Relaxed structures: P42/mnm MoO2(100) on R-3c Al2O3(0001)

3 cells of MoO2(100) on 2 of Al2O3(0001), with [010] along [1-210]; the film is strained by +1.3% and −3.3% in the plane and +1.5% along its normal. The learned potential PET-MAD placed the film on the substrate, for up to three pairs of terminations. DFT then relaxed up to 6 Å on each side of the interface, with the rest of the substrate held and the rest of the film rigid, and the same atoms of each slab alone.

The interface (32 Al, 15 Mo and 78 O atoms), relaxed in r2SCAN+rVV10:
125
Lattice="4.7491 0 0 0 8.2256 0 0 0 44.8" pbc="T T F"
Al 0.001 2.742 7.238
Al 2.375 6.855 7.238
O 3.249 0.062 7.431
O 0.804 1.268 7.431
O 3.071 2.781 7.43
O 0.875 4.175 7.431
O 3.178 5.381 7.431
O 0.697 6.894 7.43
Al 2.375 1.37 8.313
Al 0 5.483 8.313
Al 0 0 8.577
Al 2.375 4.112 8.577
O 1.637 0.089 9.578
O 3.853 1.371 9.579
O 1.634 2.649 9.577
O 4.012 4.202 9.578
O 1.478 5.484 9.579
O 4.009 6.762 9.577
Al 0 2.741 10.452
Al 2.375 6.854 10.452
Al 2.374 1.371 10.909
Al 0 5.484 10.909
O 0.727 1.482 11.755
O 3.295 2.742 11.755
O 0.727 4.001 11.755
O 3.102 5.595 11.755
O 0.92 6.855 11.755
O 3.102 8.114 11.755
Al 0 0 12.593
Al 2.375 4.113 12.593
Al 0 2.742 13.075
Al 2.375 6.855 13.075
O 1.454 0 13.913
O 4.022 1.26 13.913
O 1.647 2.853 13.913
O 3.829 4.113 13.913
O 1.647 5.372 13.913
O 4.022 6.966 13.913
Al 2.375 1.371 14.752
Al 0 5.484 14.752
Al 0 0 15.234
Al 2.375 4.113 15.234
O 3.102 0.111 16.072
O 0.92 1.371 16.072
O 3.102 2.631 16.072
O 0.727 4.224 16.072
O 3.295 5.484 16.072
O 0.727 6.743 16.072
Al 0 2.742 16.91
Al 2.375 6.855 16.91
Al 2.375 1.371 17.393
Al 0 5.484 17.393
O 4.022 1.482 18.231
O 1.454 2.742 18.231
O 4.022 4.001 18.231
O 1.647 5.595 18.231
O 3.829 6.855 18.231
O 1.647 8.114 18.231
Al 2.385 4.131 19.098
Al 4.737 8.209 19.089
Al 0.009 2.741 19.477
Al 2.373 6.859 19.563
O 3.283 0.01 20.399
O 0.895 4.077 20.428
O 3.114 5.374 20.386
O 0.72 6.962 20.39
O 0.726 1.34 20.47
O 3.188 2.816 20.455
Al 0 5.509 21.434
Al 2.394 1.337 21.468
Al 2.397 4.14 21.72
Al 4.745 8.192 21.709
Al 0.019 2.718 22.23
O 1.579 0.071 22.54
O 1.696 2.701 22.535
O 3.988 4.209 22.531
O 1.515 5.458 22.525
O 3.89 1.291 22.591
O 4.029 6.803 22.564
Al 2.371 6.855 22.993
O 2.487 4.13 24.881
O 2.366 6.874 24.862
O 1.673 1.368 25.356
Mo 2.557 2.831 26.152
Mo 2.676 5.491 26.269
Mo 2.569 8.169 26.254
O 3.767 1.376 26.96
O 3.888 6.844 27.026
O 3.847 4.132 27.058
O 1.41 2.787 27.634
O 1.407 5.492 27.639
O 1.416 8.186 27.672
Mo 0.248 1.408 28.657
Mo 0.261 4.106 28.675
Mo 0.256 6.846 28.691
O 3.884 0.016 29.648
O 3.879 2.74 29.661
O 3.892 5.484 29.675
O 1.506 1.379 30.105
O 1.509 4.123 30.137
O 1.507 6.848 30.135
Mo 2.611 0.006 31.147
Mo 2.611 2.748 31.147
Mo 2.611 5.489 31.147
O 3.67 1.376 32.21
O 3.67 4.118 32.21
O 3.67 6.86 32.21
O 1.305 0.003 32.626
O 1.305 2.745 32.626
O 1.305 5.487 32.626
Mo 0.214 1.374 33.607
Mo 0.214 4.115 33.607
Mo 0.214 6.857 33.607
O 3.888 0.004 34.723
O 3.888 2.746 34.723
O 3.888 5.488 34.723
O 1.436 1.377 35.242
O 1.436 4.119 35.242
O 1.436 6.86 35.242
Mo 2.611 0.004 36.067
Mo 2.611 2.746 36.067
Mo 2.611 5.488 36.067
O 2.853 1.377 37.375
O 2.853 4.118 37.375
O 2.853 6.86 37.375

The strained slab of P42/mnm MoO2(100) alone (15 Mo and 30 O atoms), relaxed in r2SCAN+rVV10:
45
Lattice="4.7491 0 0 0 8.2256 0 0 0 25.6" pbc="T T F"
O 2.131 4.112 6.64
O 2.128 6.858 6.642
O 2.105 1.373 6.66
Mo 2.573 2.75 7.929
Mo 2.579 5.484 7.922
Mo 2.573 8.221 7.928
O 3.862 1.373 8.572
O 3.871 4.116 8.569
O 3.869 6.854 8.569
O 1.378 0.001 9.299
O 1.377 2.744 9.299
O 1.383 5.485 9.299
Mo 0.174 1.371 10.333
Mo 0.176 4.122 10.333
Mo 0.177 6.851 10.332
O 3.797 0 11.297
O 3.798 2.744 11.297
O 3.795 5.485 11.298
O 1.418 1.372 11.768
O 1.418 4.114 11.77
O 1.419 6.855 11.769
Mo 2.53 0.002 12.8
Mo 2.53 2.744 12.8
Mo 2.53 5.486 12.8
O 3.589 1.372 13.864
O 3.589 4.114 13.864
O 3.589 6.856 13.864
O 1.224 -0.001 14.279
O 1.224 2.741 14.279
O 1.224 5.483 14.279
Mo 0.133 1.37 15.26
Mo 0.133 4.112 15.26
Mo 0.133 6.853 15.26
O 3.807 0 16.376
O 3.807 2.742 16.376
O 3.807 5.484 16.376
O 1.355 1.373 16.895
O 1.355 4.115 16.895
O 1.355 6.856 16.895
Mo 2.53 0 17.72
Mo 2.53 2.742 17.72
Mo 2.53 5.484 17.72
O 2.772 1.373 19.029
O 2.772 4.114 19.029
O 2.772 6.856 19.029
